Relaxed point defects in Y2Ti2O7 (Fd-3m)

Each is one defect in a periodic cell, named by the atoms that it adds and removes. Nearby atoms may have rearranged, and its site needn't be the most stable one. Unless it was free, the lattice is the bulk crystal's, which may come from another functional.

O in place of one Y atom (O57Ti16Y15, charge -3), loosely relaxed in r2SCAN:
88
Lattice="0 10.0946 0 -10.0946 0 0 0 0 10.0946" pbc="T T T"
Y -5.092 5.002 0.051
Y -2.439 7.66 0.076
O -1.25 3.717 0.777
O -6.376 8.844 0.779
O -9.166 0.929 0.928
O -5.676 1.254 1.248
O -8.841 4.417 1.248
O -3.782 6.31 1.237
O -0.875 6.266 1.248
O -3.831 9.22 1.249
O -2.032 1.296 1.295
O -3.799 3.408 1.26
O -6.687 6.294 1.258
O -8.8 8.063 1.295
O -8.287 1.808 1.793
O -6.287 3.808 1.786
O -1.381 8.712 1.93
Y -0.256 2.339 2.343
Y -7.756 9.837 2.341
Ti -5.061 2.525 2.529
Ti -7.571 5.034 2.529
Y -2.552 5.047 2.533
Y -5.046 7.541 2.531
Ti -0.048 7.495 2.516
Ti -2.601 10.046 2.515
O -3.799 1.261 3.412
O -8.833 6.295 3.412
O -1.254 0.78 3.717
O -1.246 3.721 3.717
O -9.313 8.841 3.718
O -6.373 8.849 3.718
O -6.292 1.778 3.8
O -8.316 3.801 3.799
O -4.208 3.794 3.793
O -6.3 5.886 3.793
O -1.273 6.657 3.812
O -3.439 8.821 3.813
O -3.793 6.301 4.224
O -8.843 1.249 4.396
Y -5.093 0.049 5.001
Ti -7.573 2.521 5.042
Y -2.548 2.531 5.042
Y -10.046 5 4.998
Y -7.562 7.546 5.042
Ti -0.005 10.09 5.001
Ti -5.044 5.052 5.05
Ti -2.518 7.577 5.072
O -1.266 8.828 5.79
O -6.299 3.795 5.874
O -3.783 1.243 6.306
O -0.875 1.248 6.262
O -6.687 1.264 6.29
O -8.831 3.407 6.291
O -3.792 4.222 6.301
O -8.85 6.307 6.307
O -5.872 6.301 6.301
O -1.765 6.329 6.328
O -3.766 8.328 6.328
O -8.844 9.22 6.261
O -1.27 3.813 6.651
O -6.282 8.825 6.651
Y -5.04 2.539 7.539
Ti -0.057 2.517 7.498
Y -7.552 5.051 7.541
Ti -7.577 10.038 7.5
Ti -2.516 5.077 7.577
Ti -5.019 7.579 7.578
Y -2.447 0.068 7.652
Y -10.023 7.648 7.65
O -8.799 1.296 8.051
O -3.767 6.327 8.318
O -1.382 1.924 8.711
O -8.172 8.713 8.712
O -6.377 0.776 8.84
O -9.318 3.717 8.839
O -6.373 3.72 8.848
O -3.434 3.816 8.822
O -1.264 5.8 8.827
O -6.28 6.661 8.824
O -4.296 8.829 8.827
O -1.312 8.779 8.778
O -3.832 1.252 9.217
O -8.841 6.262 9.217
Y -7.759 2.333 9.819
Ti -2.6 2.516 10.045
Ti -7.578 7.496 10.047
Ti -0.005 5 10.089
Ti -5.095 10.09 10.089

O in place of one Y atom (O57Ti16Y15, charge -5), loosely relaxed in r2SCAN:
88
Lattice="0 10.0946 0 -10.0946 0 0 0 0 10.0946" pbc="T T T"
Y -5.118 4.976 0.079
Y -2.46 7.632 0.079
O -9.382 0.69 0.685
O -1.22 3.666 0.742
O -6.428 8.874 0.739
O -2.116 1.237 1.236
O -0.914 6.239 1.246
O -8.854 7.976 1.238
O -3.86 9.186 1.246
O -5.599 1.272 1.273
O -3.762 3.41 1.269
O -8.825 4.53 1.277
O -6.676 6.335 1.267
O -3.795 6.299 1.264
O -6.156 3.939 1.89
O -1.429 8.665 1.927
O -8.064 2.056 2.045
Y -0.117 2.167 2.165
Y -7.915 9.991 2.169
Y -2.508 5.008 2.529
Ti -0.05 7.489 2.503
Y -5.089 7.584 2.524
Ti -2.602 10.034 2.506
Ti -5.038 2.547 2.55
Ti -7.542 5.056 2.553
O -3.76 1.268 3.415
O -8.826 6.343 3.423
O -1.219 0.747 3.664
O -1.163 3.666 3.664
O -9.355 8.889 3.655
O -6.426 8.926 3.666
O -4.136 3.813 3.814
O -6.278 5.963 3.812
O -1.266 6.63 3.822
O -3.464 8.829 3.822
O -6.161 1.883 3.935
O -8.206 3.947 3.946
O -3.783 6.31 4.249
O -8.823 1.277 4.517
Y -5.119 0.075 4.977
Y -2.503 2.523 5.005
Y -10.022 4.982 4.983
Y -7.569 7.585 5.006
Ti -10.093 10.093 4.992
Ti -7.545 2.551 5.061
Ti -5.026 5.064 5.061
Ti -2.513 7.575 5.067
O -1.264 8.831 5.768
O -6.275 3.816 5.95
O -0.915 1.247 6.235
O -8.845 9.181 6.232
O -6.671 1.275 6.338
O -3.795 1.266 6.294
O -8.82 3.422 6.343
O -3.785 4.252 6.312
O -8.825 6.301 6.3
O -5.849 6.31 6.312
O -1.765 6.348 6.347
O -3.745 8.326 6.347
O -1.262 3.82 6.626
O -6.272 8.834 6.62
Ti -0.053 2.508 7.493
Ti -7.581 10.036 7.493
Y -2.466 0.077 7.63
Y -5.078 2.537 7.577
Y -7.557 5.013 7.578
Ti -2.511 5.072 7.574
Y -10.016 7.632 7.634
Ti -5.016 7.576 7.571
O -8.854 1.239 7.964
O -3.743 6.35 8.314
O -1.43 1.922 8.664
O -8.167 8.662 8.66
O -1.369 8.732 8.731
O -3.459 3.829 8.832
O -1.261 5.776 8.829
O -6.265 6.629 8.832
O -4.322 8.833 8.828
O -6.433 0.732 8.878
O -9.363 3.653 8.891
O -6.423 3.668 8.923
O -3.865 1.252 9.184
O -8.84 6.23 9.179
Y -7.918 2.166 9.98
Ti -2.605 2.507 10.032
Ti -7.584 7.489 10.032
Ti -0.002 4.989 10.092
Ti -5.109 10.091 10.091

O in place of one Y atom (O57Ti16Y15, charge -2, atomic moments summing to 0.9 μB), loosely relaxed in r2SCAN:
88
Lattice="0 10.0946 0 -10.0946 0 0 0 0 10.0946" pbc="T T T"
Ti -5.09 0.031 0.026
Ti -10.093 5.017 0.023
Y -5.107 5.058 0.053
Y -2.449 7.766 0.145
O -1.319 0.333 0.288
O -6.318 8.836 0.812
O -1.254 3.744 0.85
O -1.785 1.227 1.217
O -3.767 6.345 1.245
O -0.806 6.314 1.23
O -8.78 1.307 1.308
O -5.819 1.277 1.272
O -3.781 3.379 1.285
O -8.815 4.265 1.263
O -6.707 6.294 1.286
O -8.769 8.138 1.327
O -3.799 9.325 1.303
O -6.264 3.827 1.797
O -1.39 8.709 2.023
Y -7.716 9.94 2.38
Y -10.003 2.52 2.525
Ti -5.076 2.531 2.544
Ti -7.564 5.038 2.54
Y -2.511 5.054 2.53
Y -5.075 7.534 2.547
Ti -10.083 7.527 2.557
Ti -2.624 9.989 2.695
O -3.779 1.278 3.382
O -8.829 6.274 3.403
O -1.251 0.858 3.731
O -6.274 1.782 3.819
O -8.352 3.762 3.767
O -4.214 3.796 3.806
O -1.244 3.774 3.77
O -6.31 5.877 3.812
O -1.269 6.656 3.806
O -9.259 8.832 3.76
O -3.469 8.819 3.847
O -6.337 8.858 3.759
O -3.791 6.309 4.227
O -8.818 1.261 4.272
Ti -0.017 0.012 5.022
Ti -7.56 2.508 5.048
Y -2.512 2.529 5.046
Y -5.081 0.006 5.088
Ti -5.027 5.054 5.066
Y -0.006 5.059 5.055
Ti -2.505 7.542 5.102
Y -7.557 7.568 5.054
O -1.26 8.836 5.631
O -6.305 3.802 5.874
O -0.812 1.239 6.311
O -6.702 1.275 6.297
O -8.821 3.401 6.273
O -3.788 4.226 6.322
O -8.818 6.315 6.325
O -5.843 6.313 6.326
O -1.696 6.341 6.33
O -3.762 8.329 6.329
O -8.849 9.264 6.302
O -3.763 1.247 6.35
O -1.263 3.817 6.645
O -6.279 8.842 6.683
Ti -10.078 2.569 7.516
Y -5.075 2.551 7.54
Ti -2.49 5.114 7.545
Ti -7.569 10.068 7.539
Y -7.53 5.051 7.56
Ti -4.992 7.588 7.595
Y -9.928 7.649 7.689
Y -2.429 0.168 7.784
O -8.779 1.322 8.127
O -3.725 6.367 8.316
O -1.401 8.618 8.616
O -1.397 2.049 8.698
O -8.152 8.737 8.746
O -6.329 0.801 8.835
O -9.265 3.758 8.83
O -3.467 3.882 8.835
O -1.226 5.657 8.818
O -6.339 3.751 8.865
O -6.257 6.686 8.855
O -4.283 8.885 8.867
O -3.81 1.327 9.312
O -8.825 6.292 9.279
Y -7.728 2.366 9.92
Ti -2.629 2.713 9.99
Ti -7.554 7.535 10.089

O in place of one Y atom (O57Ti16Y15, charge -4, atomic moments summing to 0.8 μB), loosely relaxed in r2SCAN:
88
Lattice="0 10.0946 0 -10.0946 0 0 0 0 10.0946" pbc="T T T"
Y -5.118 4.978 0.088
Y -2.451 7.642 0.07
O -9.345 0.744 0.743
O -1.229 3.684 0.75
O -6.411 8.867 0.747
O -0.901 6.251 1.248
O -3.846 9.196 1.248
O -5.61 1.264 1.264
O -2.086 1.257 1.255
O -3.777 3.413 1.268
O -8.833 4.507 1.271
O -6.677 6.321 1.269
O -3.79 6.302 1.252
O -8.835 8.008 1.255
O -8.163 1.944 1.928
O -6.224 3.873 1.856
O -1.407 8.689 1.928
Y -0.202 2.237 2.237
Y -7.851 9.903 2.237
Ti -5.039 2.536 2.542
Y -2.527 5.033 2.534
Ti -7.552 5.057 2.546
Ti -0.052 7.489 2.509
Y -5.061 7.565 2.532
Ti -2.604 10.035 2.511
O -3.775 1.269 3.417
O -8.826 6.327 3.424
O -1.228 0.754 3.682
O -1.193 3.685 3.68
O -9.345 8.877 3.675
O -6.41 8.901 3.679
O -4.167 3.809 3.809
O -6.284 5.933 3.809
O -1.264 6.64 3.82
O -3.454 8.831 3.821
O -6.228 1.846 3.868
O -8.246 3.874 3.874
O -3.784 6.309 4.238
O -8.831 1.27 4.487
Y -5.116 0.084 4.98
Y -2.52 2.527 5.026
Y -10.015 4.981 4.981
Y -7.562 7.569 5.03
Ti 0.001 10.093 4.997
Ti -7.555 2.541 5.063
Ti -5.028 5.061 5.057
Ti -2.512 7.578 5.078
O -1.264 8.83 5.772
O -6.281 3.812 5.918
O -0.902 1.248 6.247
O -8.845 9.193 6.244
O -6.675 1.275 6.323
O -3.789 1.257 6.301
O -8.82 3.421 6.326
O -3.785 4.24 6.31
O -8.838 6.304 6.304
O -5.857 6.31 6.311
O -1.764 6.345 6.342
O -3.748 8.325 6.343
O -1.261 3.821 6.636
O -6.272 8.835 6.632
Ti -0.059 2.512 7.493
Ti -7.576 10.03 7.49
Y -2.458 0.064 7.638
Y -5.054 2.546 7.558
Y -7.547 5.04 7.561
Ti -2.51 5.084 7.576
Y -10.029 7.637 7.64
Ti -5.004 7.576 7.573
O -8.836 1.255 7.997
O -3.745 6.348 8.314
O -1.41 1.921 8.687
O -8.171 8.684 8.685
O -3.45 3.828 8.833
O -1.26 5.784 8.828
O -6.266 6.641 8.834
O -4.313 8.833 8.827
O -1.323 8.772 8.77
O -6.417 0.737 8.87
O -9.354 3.672 8.878
O -6.41 3.681 8.896
O -3.852 1.256 9.193
O -8.838 6.243 9.192
Y -7.855 2.232 9.886
Ti -2.606 2.513 10.035
Ti -7.578 7.486 10.034
Ti -0.002 4.995 10.092
Ti -5.098 10.09 10.09

O in place of one Ti atom (O57Ti15Y16, charge +2), loosely relaxed in r2SCAN:
88
Lattice="0 10.0946 0 -10.0946 0 0 0 0 10.0946" pbc="T T T"
Ti -2.528 2.481 0.006
Y -5.067 5.042 0.028
Y -2.487 7.568 0.039
Y -0.001 10.048 0.005
Ti -5.09 0.092 0.063
O -1.26 3.766 0.811
O -6.32 8.834 0.768
O -8.849 1.236 1.245
O -3.795 3.331 1.217
O -3.786 9.29 1.25
O -1.723 1.243 1.269
O -5.878 1.264 1.302
O -8.84 4.186 1.255
O -6.762 6.307 1.285
O -3.775 6.315 1.279
O -0.777 6.287 1.252
O -8.83 8.353 1.264
O -1.26 8.803 1.7
O -6.287 3.798 1.77
Ti -7.658 4.935 2.437
Y -5.063 7.697 2.401
Y -0.017 2.469 2.532
Y -2.488 4.983 2.475
Ti -0.018 7.537 2.524
Y -7.604 10.067 2.495
Ti -2.537 10.063 2.524
Ti -4.988 2.594 2.629
O -3.81 1.176 3.325
O -8.806 6.308 3.335
O -3.983 3.735 3.694
O -1.254 0.786 3.779
O -8.324 3.8 3.81
O -1.197 3.771 3.783
O -6.26 6.04 3.821
O -1.361 6.724 3.769
O -9.326 8.833 3.773
O -3.3 8.76 3.775
O -6.329 8.875 3.764
O -6.244 1.835 3.854
O -8.795 1.27 4.219
O -4.079 6.404 4.298
O -5.255 5.728 4.831
Ti -10.03 0.09 5.006
Y -2.551 2.507 5.006
Y -10.073 5.056 5.029
Y -7.693 7.693 5.024
Ti -7.471 2.585 5.102
Ti -2.431 7.669 5.138
Y -5.031 10.046 5.066
O -1.227 8.827 5.868
O -5.779 6.412 5.991
O -6.408 3.743 6.118
O -6.773 1.177 6.283
O -3.785 1.21 6.307
O -0.791 1.237 6.318
O -8.882 3.341 6.31
O -8.808 6.318 6.32
O -1.738 6.293 6.303
O -3.751 8.421 6.343
O -8.842 9.287 6.306
O -3.689 3.959 6.362
O -1.264 3.771 6.766
O -6.322 8.754 6.786
Y -5.061 2.526 7.542
Y -2.508 0.031 7.593
Ti -10.093 2.46 7.593
Y -7.633 4.984 7.623
Ti -2.547 5.066 7.552
Y -10.058 7.578 7.592
Ti -7.559 10.057 7.554
Ti -4.961 7.672 7.665
O -3.804 6.282 8.334
O -8.825 1.241 8.373
O -6.327 6.724 8.731
O -6.313 0.785 8.835
O -1.26 1.699 8.838
O -9.292 3.762 8.842
O -3.308 3.784 8.84
O -1.279 5.832 8.824
O -8.391 8.805 8.832
O -1.264 8.811 8.83
O -6.309 3.767 8.896
O -4.226 8.821 8.868
O -3.781 1.245 9.3
O -8.848 6.288 9.316
Y -7.549 2.458 10.08
Ti -0.053 5.019 10.05
Ti -7.578 7.54 10.082

O in place of one Ti atom (O57Ti15Y16, charge +4), loosely relaxed in r2SCAN:
88
Lattice="0 10.0946 0 -10.0946 0 0 0 0 10.0946" pbc="T T T"
Ti -0.037 5.034 0.041
Y -5.059 5.06 0.008
Ti -7.563 7.561 0.044
Y -2.471 7.554 0.006
Ti -5.092 0.116 0.073
Ti -2.527 2.439 0.076
O -1.264 3.753 0.768
O -6.295 8.852 0.774
O -8.852 1.231 1.225
O -1.713 1.227 1.215
O -5.878 1.301 1.233
O -3.769 3.362 1.209
O -8.807 4.179 1.239
O -3.757 6.31 1.247
O -3.774 9.294 1.203
O -6.725 6.326 1.32
O -0.794 6.27 1.28
O -8.802 8.377 1.267
O -1.238 8.804 1.69
O -6.236 3.836 1.805
Ti -7.623 4.939 2.43
Y -5.032 7.656 2.399
Y -7.561 10.055 2.426
Y -0.015 2.5 2.468
Ti -0.012 7.536 2.538
Ti -2.531 10.034 2.475
Ti -4.886 2.655 2.633
Y -2.553 5.024 2.587
O -3.778 1.183 3.275
O -8.762 6.303 3.327
O -1.271 0.812 3.745
O -6.243 1.721 3.738
O -8.346 3.735 3.741
O -6.329 8.833 3.736
O -3.311 8.796 3.725
O -3.991 3.671 3.832
O -1.182 3.778 3.77
O -1.292 6.761 3.78
O -9.344 8.81 3.792
O -6.273 6.009 3.949
O -8.844 1.2 4.13
O -3.852 6.375 4.156
Ti -7.568 2.312 4.825
O -5.334 5.625 4.913
Ti -0.071 0.006 5.013
Y -2.439 2.408 4.962
Y -9.991 5.058 4.984
Ti -2.553 7.636 5.049
Y -7.712 7.717 5.026
Y -5.017 10.042 4.985
O -1.328 8.896 5.834
O -5.709 6.196 6.066
O -6.791 1.127 6.199
O -7.096 3.724 6.172
O -3.836 1.27 6.254
O -0.729 1.326 6.263
O -8.569 3.419 6.298
O -8.813 6.353 6.347
O -1.689 6.379 6.265
O -3.833 8.374 6.256
O -8.896 9.302 6.287
O -1.098 3.88 6.705
O -6.371 8.692 6.765
O -3.71 3.844 7.426
Y -5.361 2.288 7.536
Ti -2.269 5.181 7.534
Y -0.033 7.685 7.484
Ti -7.582 9.957 7.536
Y -2.574 0.099 7.607
Ti -0.023 2.452 7.684
Ti -4.917 7.665 7.703
Y -7.706 5.162 7.834
O -3.671 6.402 8.326
O -8.84 1.243 8.356
O -6.366 0.738 8.81
O -1.302 1.733 8.793
O -9.308 3.789 8.833
O -3.262 3.931 8.833
O -1.156 5.925 8.813
O -6.277 6.727 8.774
O -8.409 8.777 8.809
O -4.216 8.916 8.799
O -1.295 8.873 8.798
O -6.32 3.763 8.882
O -3.844 1.354 9.245
O -8.798 6.28 9.46
Y -7.577 2.476 10.09
Y -10.046 9.996 10.089

O in place of one Ti atom (O57Ti15Y16, charge -2), loosely relaxed in r2SCAN:
88
Lattice="0 10.0946 0 -10.0946 0 0 0 0 10.0946" pbc="T T T"
Ti -10.03 4.966 0.047
Y -5.12 5.082 0.011
Y -2.539 7.535 0.04
Y -0.113 0.022 0.056
O -1.225 3.685 0.811
O -6.367 8.859 0.803
O -3.823 3.343 1.09
O -1.88 1.157 1.186
O -8.877 1.281 1.242
O -5.876 1.262 1.227
O -6.784 6.32 1.208
O -3.835 9.235 1.219
O -8.787 4.26 1.283
O -0.81 6.227 1.346
O -3.807 6.28 1.314
O -8.87 8.397 1.259
O -1.3 8.767 1.674
O -6.263 3.831 1.765
Y -2.568 4.834 2.432
Y -5.161 7.638 2.407
Y -7.602 0.042 2.523
Ti -5.065 2.54 2.544
Ti -0.014 7.508 2.528
Ti -2.597 10.007 2.474
Y -9.833 2.708 2.587
Ti -7.396 5.166 2.655
O -3.86 1.049 3.344
O -8.833 6.32 3.337
O -3.958 3.539 3.587
O -1.297 0.715 3.729
O -6.268 6.124 3.695
O -3.392 8.612 3.722
O -6.314 1.771 3.783
O -1.181 3.753 3.789
O -8.265 3.85 3.814
O -9.288 8.871 3.759
O -6.356 8.893 3.77
O -1.2 6.873 3.884
O -8.844 1.317 4.202
O -3.366 5.914 4.448
Y -2.55 2.357 4.844
Ti -10.048 0.069 4.948
Y -7.575 7.509 5.001
Ti -7.448 2.686 5.139
Ti -2.476 7.657 5.115
Y -5.113 10.075 5.076
Y -0.192 5.12 5.167
O -4.239 5.321 5.403
O -1.306 8.915 5.903
O -6.329 3.727 6.093
O -3.541 4.254 6.103
O -0.784 1.338 6.223
O -6.784 1.223 6.261
O -3.798 1.263 6.292
O -8.869 3.368 6.292
O -8.916 6.329 6.308
O -3.846 8.356 6.285
O -8.87 9.305 6.301
O -6.216 6.421 6.416
O -1.666 6.415 6.448
O -6.305 8.903 6.781
O -1.211 3.874 6.884
Ti -7.609 0.025 7.519
Ti -0.038 2.515 7.517
Y -5.059 2.562 7.536
Y -7.596 5.037 7.527
Ti -5.186 7.462 7.472
Y -10.052 7.68 7.562
Y -2.629 10.053 7.608
Ti -2.487 5.134 7.669
O -8.83 1.288 8.368
O -3.857 6.277 8.382
O -3.348 3.721 8.684
O -6.326 0.844 8.799
O -1.277 1.666 8.789
O -4.273 8.827 8.816
O -8.4 8.853 8.817
O -9.285 3.771 8.859
O -6.326 3.795 8.863
O -6.326 6.793 8.895
O -1.308 8.822 8.855
O -1.341 5.833 8.973
O -3.807 1.233 9.25
O -8.901 6.336 9.286
Y -7.573 2.467 10.027
Ti -2.559 2.484 10.04
Ti -5.094 10.068 10.025
Ti -7.646 7.584 10.073

O in place of one Ti atom (O57Ti15Y16, charge -4), loosely relaxed in r2SCAN:
88
Lattice="0 10.0946 0 -10.0946 0 0 0 0 10.0946" pbc="T T T"
Ti -5.016 0.044 0.033
Y -7.498 2.606 0.014
Y -5.109 5.216 0.036
Ti -7.54 7.66 0.02
Ti -2.42 2.553 0.103
Y -2.563 7.717 0.076
O -1.201 3.852 0.851
O -6.36 8.99 0.851
O -5.72 1.447 1.086
O -8.782 1.299 1.213
O -3.766 3.419 1.224
O -8.761 4.241 1.157
O -0.799 6.399 1.165
O -6.769 6.383 1.27
O -3.785 6.388 1.262
O -8.871 8.458 1.282
O -3.802 9.319 1.28
O -1.692 1.338 1.398
O -6.26 3.911 1.772
O -1.323 8.864 1.756
Y -10.028 2.661 2.427
Y -2.586 5.05 2.547
Ti -0.032 7.58 2.509
Ti -2.526 0.027 2.641
Ti -4.977 2.689 2.561
Ti -7.497 5.17 2.638
Y -5.073 7.571 2.631
Y -7.743 10.055 2.605
O -8.985 6.249 3.217
O -3.859 1.252 3.341
O -6.355 1.741 3.673
O -4.028 3.734 3.711
O -8.49 3.807 3.677
O -1.283 6.758 3.745
O -1.261 3.768 3.765
O -6.483 6.158 3.76
O -9.289 8.813 3.814
O -6.352 8.901 3.82
O -3.42 8.877 3.831
O -1.392 0.708 3.96
O -3.776 6.362 4.038
O -8.969 1.295 4.091
Ti -7.637 2.511 4.922
Ti -2.665 7.439 4.95
Y -5.175 0.176 4.989
Y -2.629 2.605 5.03
Y -0.022 5.061 4.98
Y -7.464 7.596 5.238
Ti -0.022 10.014 5.152
O -6.5 4.126 5.253
O -1.288 8.781 5.823
O -7.18 0.91 5.971
O -6.237 3.08 6.224
O -8.854 3.305 6.21
O -1.73 6.25 6.24
O -3.782 1.201 6.337
O -8.843 6.22 6.297
O -3.758 8.263 6.328
O -3.707 4.044 6.444
O -8.889 9.099 6.392
O -0.691 1.14 6.46
O -6.058 6.367 6.534
O -1.207 3.736 6.713
O -6.226 8.885 6.779
Y -7.465 4.79 7.288
Y -2.562 9.876 7.436
Ti -7.53 0.03 7.538
Ti -2.572 5.012 7.495
Ti -5.059 7.503 7.548
Ti -10.081 2.574 7.584
Y -10.089 7.446 7.597
Y -4.682 2.563 7.852
O -8.72 1.316 8.399
O -3.763 6.283 8.382
O -6.168 0.855 8.664
O -9.177 3.844 8.739
O -1.158 5.777 8.742
O -1.216 8.829 8.825
O -4.164 8.865 8.838
O -3.171 3.814 8.921
O -6.202 3.859 8.863
O -8.363 8.893 8.863
O -1.094 1.83 8.964
O -6.179 6.964 9.028
O -3.607 1.245 9.344
O -8.803 6.402 9.33
Y -9.981 0.065 9.971
Ti -10.022 5.12 10.058

O in place of one Ti atom (O57Ti15Y16, charge -6), loosely relaxed in r2SCAN:
88
Lattice="0 10.0946 0 -10.0946 0 0 0 0 10.0946" pbc="T T T"
Y -7.566 2.511 0.026
Y -5.073 5.045 0.02
O -1.286 3.774 0.767
O -6.321 8.809 0.772
O -8.858 1.231 1.236
O -5.897 1.233 1.234
O -3.838 3.306 1.19
O -8.863 4.191 1.237
O -6.809 6.249 1.181
O -3.805 6.291 1.242
O -0.828 6.297 1.236
O -3.794 9.267 1.234
O -1.731 1.259 1.253
O -8.831 8.372 1.259
O -1.274 8.819 1.694
O -6.313 3.781 1.756
Y -10.058 2.522 2.527
Y -7.6 10.057 2.497
Ti -2.549 10.052 2.548
Ti -4.997 2.6 2.605
Y -2.569 5.038 2.555
Ti -7.488 5.107 2.605
Y -5.011 7.546 2.575
Ti -0.05 7.54 2.553
O -3.839 1.187 3.294
O -8.905 6.254 3.296
O -4.034 3.688 3.691
O -6.396 6.066 3.686
O -1.284 0.771 3.77
O -6.305 1.771 3.791
O -8.333 3.786 3.787
O -1.223 3.76 3.763
O -1.236 6.759 3.795
O -9.314 8.811 3.768
O -3.349 8.849 3.786
O -6.33 8.869 3.764
O -3.68 6.394 3.866
O -8.864 1.234 4.192
Y -5.086 0.03 5.031
Y -10.078 5.027 5.025
Ti -7.487 2.604 5.106
Y -2.566 2.556 5.051
Ti -2.716 7.38 5.117
Y -7.529 7.532 5.061
Ti -0.031 10.065 5.051
O -1.3 8.801 5.864
O -6.4 3.687 6.071
O -1.459 6.253 6.249
O -3.85 8.636 6.241
O -6.812 1.182 6.251
O -3.812 1.241 6.285
O -0.83 1.24 6.293
O -8.906 3.3 6.254
O -8.859 6.287 6.285
O -3.771 6.323 6.324
O -8.861 9.261 6.297
O -3.682 3.869 6.398
O -6.228 6.402 6.403
O -1.236 3.8 6.759
O -6.303 8.857 6.757
Ti -2.713 5.119 7.381
Ti -4.978 7.38 7.378
Y -5.015 2.573 7.542
Ti -0.043 2.557 7.541
Y -7.533 5.057 7.528
Y -0.046 7.523 7.522
Y -2.582 10.042 7.509
Ti -7.548 10.052 7.546
O -8.845 1.253 8.367
O -3.84 6.256 8.638
O -6.326 0.778 8.813
O -1.279 1.699 8.815
O -9.314 3.77 8.811
O -1.293 5.865 8.801
O -8.399 8.817 8.817
O -4.232 8.805 8.795
O -1.281 8.821 8.811
O -6.33 3.766 8.874
O -3.353 3.796 8.851
O -6.299 6.751 8.854
O -3.799 1.243 9.266
O -8.857 6.297 9.265
Y -2.566 7.52 10.049
Y -0.032 0.003 10.052
Ti -2.556 2.549 10.054
Ti -0.032 5.043 10.062
Ti -7.552 7.538 10.051
Ti -5.048 10.059 10.06

O in place of one Ti atom (O57Ti15Y16, charge +1, atomic moments summing to 0.8 μB), loosely relaxed in r2SCAN:
88
Lattice="0 10.0946 0 -10.0946 0 0 0 0 10.0946" pbc="T T T"
Y -5.045 5.025 0.02
Y -2.48 7.577 0.045
Y 0.001 10.065 0.006
Ti -5.097 0.096 0.068
O -1.263 3.769 0.814
O -6.316 8.831 0.769
O -8.846 1.236 1.247
O -3.81 3.316 1.201
O -1.725 1.246 1.27
O -5.89 1.26 1.281
O -8.836 4.175 1.26
O -6.759 6.31 1.288
O -3.77 6.309 1.276
O -0.772 6.285 1.255
O -8.831 8.344 1.264
O -3.79 9.288 1.251
O -1.265 8.802 1.694
O -6.286 3.801 1.774
Ti -7.653 4.93 2.442
Y -5.071 7.689 2.393
Y -7.57 0.032 2.527
Y -0.022 2.462 2.529
Y -2.505 4.956 2.473
Ti -0.011 7.531 2.518
Ti -2.533 10.066 2.523
Ti -4.968 2.618 2.654
O -3.81 1.176 3.338
O -8.803 6.314 3.335
O -3.996 3.729 3.7
O -1.254 0.788 3.772
O -6.267 1.789 3.834
O -8.308 3.809 3.817
O -1.198 3.767 3.784
O -6.262 6.042 3.818
O -1.366 6.721 3.771
O -9.324 8.833 3.777
O -3.299 8.759 3.768
O -6.326 8.865 3.766
O -8.815 1.266 4.206
O -4.081 6.415 4.293
O -5.256 5.734 4.831
Ti -10.022 0.099 4.997
Y -2.551 2.49 4.977
Y -10.085 5.032 5.048
Y -7.702 7.685 5.016
Ti -7.438 2.62 5.133
Ti -2.424 7.671 5.137
Y -5.032 10.047 5.069
O -1.228 8.825 5.87
O -5.789 6.418 5.994
O -6.38 3.73 6.111
O -6.759 1.181 6.286
O -3.784 1.231 6.312
O -0.803 1.24 6.312
O -8.903 3.332 6.293
O -3.681 3.979 6.343
O -8.814 6.31 6.323
O -1.722 6.298 6.312
O -3.752 8.42 6.344
O -8.84 9.286 6.301
O -1.298 3.77 6.789
O -6.329 8.756 6.785
Y -2.503 0.027 7.59
Y -5.073 2.522 7.555
Ti -0.009 2.476 7.561
Y -7.633 4.953 7.597
Ti -2.52 5.071 7.586
Y -10.056 7.581 7.604
Ti -7.563 10.066 7.559
Ti -4.966 7.673 7.669
O -3.804 6.284 8.341
O -8.827 1.245 8.366
O -6.331 6.725 8.726
O -6.32 0.785 8.837
O -1.264 1.689 8.834
O -9.291 3.769 8.834
O -3.302 3.792 8.838
O -1.266 5.841 8.837
O -8.396 8.805 8.829
O -1.26 8.815 8.835
O -6.311 3.767 8.897
O -4.226 8.816 8.869
O -3.785 1.243 9.288
O -8.846 6.285 9.325
Y -7.554 2.453 10.074
Ti -2.547 2.496 10.087
Ti -0.038 5.012 10.061
Ti -7.579 7.535 10.085
